Relaxed point defects in MgGaAlO4 (Imma)

Each is one defect in a periodic cell, named by the atoms that it adds and removes. Nearby atoms may have rearranged, and its site needn't be the most stable one. Unless it was free, the lattice is the bulk crystal's, which may come from another functional.

One interstitial H atom (Al8Ga8HMg8O32, net moment 1 μB), relaxed in r2SCAN with the lattice free:
57
Lattice="5.7822 -5.8455 0.0098 -5.7682 -0.0001 8.2342 11.5364 -11.6909 -16.4683" pbc="T T T"
Al 10.094 -10.232 -14.402
O 14.436 -14.789 -14.331
Mg 11.541 -13.154 -13.372
O 9.977 -10.231 -12.482
Ga 8.648 -11.689 -12.344
Ga 8.65 -8.772 -12.344
Al 10.096 -13.15 -10.282
O 8.673 -11.879 -10.346
O 11.52 -14.424 -10.222
O 11.549 -11.861 -10.207
H 7.137 -10.079 -10.189
Mg 8.708 -10.24 -9.226
O 10.221 -13.152 -8.358
O 7.101 -7.316 -8.373
Ga 5.772 -11.69 -8.227
Ga 5.769 -8.77 -8.225
O 10.228 -16.076 -8.081
O 7.114 -10.232 -8.05
Mg 8.66 -13.154 -7.188
O 5.768 -11.518 -6.23
Al 7.214 -10.231 -6.152
O 5.767 -8.943 -6.23
Al 4.326 -4.385 -6.169
O 8.661 -11.52 -6.093
O 8.661 -8.942 -6.093
Mg 5.773 -7.308 -5.139
O 4.195 -4.385 -4.266
O 7.328 -10.231 -4.245
Ga 8.659 -11.697 -4.103
Ga 8.658 -8.764 -4.103
O 7.332 -13.16 -3.956
O 4.213 -7.307 -3.969
Mg 5.772 -10.23 -3.071
O 2.913 -8.58 -2.109
Al 1.442 -7.303 -2.053
O 2.884 -6.016 -2.12
Al 1.441 -1.463 -2.053
O 5.783 -8.6 -1.972
Al 4.335 -7.307 -2.046
O 5.758 -6.036 -1.984
Mg 2.896 -4.384 -1.023
O 4.454 -7.308 -0.123
O 1.334 -1.456 -0.137
Ga 0.008 -5.851 0.01
Ga 0.009 -2.919 0.01
O 4.471 -10.231 0.171
O 1.34 -4.386 0.152
Mg 2.893 -7.309 1.044
O 0.006 -5.675 2
O 0.006 -3.097 2
O 2.899 -5.673 2.136
Al 1.454 -4.385 2.062
O 1.557 -4.386 3.961
O 1.563 -7.303 4.277
O -1.557 -1.462 4.264
Mg -0.035 -4.397 5.119
O -2.886 -2.753 6.113
